Relaxed surfaces of TiZrTl2Cu2Te6 (C2/m)

Miller indices refer to the conventional cell with roughly a = 15.2 Å, b = 4.0 Å, c = 10.6 Å, beta = 90.3°. A slab's termination, or an adsorbate's site, needn't be the most stable one. Unless it was free, the lattice is the bulk crystal's, which may come from another functional.

A (100) slab (4 Cu, 12 Te, 2 Ti, 4 Tl and 2 Zr atoms), relaxed in PBEsol:
24
Lattice="3.9251 0 0 0 10.5063 0 0 0 29.9829" pbc="T T F"
Tl 0 8.094 7.913
Te 1.963 5.758 9.069
Te 1.963 10.157 9.438
Te 0 2.74 10.029
Cu 1.963 7.814 10.553
Zr 0 5.459 11.201
Ti 0 0.388 11.313
Cu 1.963 2.72 11.689
Te 0 8.127 12.204
Te 1.963 0.691 13.244
Te 1.963 4.8 13.225
Tl 1.963 7.772 14.936
Tl 0 2.769 15.047
Te 0 9.851 16.739
Te 0 5.741 16.758
Te 1.963 2.415 17.779
Cu 0 7.821 18.294
Ti 1.963 10.154 18.67
Zr 1.963 5.083 18.782
Cu 0 2.728 19.43
Te 1.963 7.801 19.954
Te 0 0.384 20.545
Te 0 4.784 20.914
Tl 1.963 2.448 22.07

A (401) slab (6 Cu, 18 Te, 3 Ti, 6 Tl and 3 Zr atoms), relaxed in PBEsol with the first 18 atoms held:
36
Lattice="3.9251 0 0 -1.9625 22.3755 0 0 0 28.648" pbc="T T F"
Te 0 2.039 11.761
Zr 0 4.941 11.889
Te 0 7.844 12.018
Te 0 21.226 12.047
Tl 0 13.546 12.714
Cu 1.963 2.724 13.264
Te 0 17.211 13.326
Ti 0 0 13.672
Te 1.963 5.165 14.018
Cu 0 19.652 14.079
Tl 1.963 8.829 14.63
Te 1.963 1.15 15.297
Te 1.963 14.531 15.326
Zr 1.963 17.434 15.454
Te 0 11.343 15.612
Te 1.963 20.337 15.583
Tl 0 3.663 16.279
Cu 0 15.216 16.829
Tl 0 6.645 7.806
Te 1.963 9.23 8.473
Te 1.963 4.918 9.735
Cu 1.963 7.435 10.351
Ti 0 9.812 10.351
Tl 1.963 18.807 11.311
Te 1.963 11.24 11.631
Te 0 7.278 16.828
Ti 1.963 12.197 17.348
Cu 0 9.74 17.62
Te 0 17.689 17.563
Te 0 13.535 18.804
Te 1.963 4.284 18.91
Zr 1.963 7.28 19.005
Te 1.963 10.272 19.193
Tl 1.963 15.999 19.513
Cu 0 5.417 19.881
Te 0 7.555 21.089
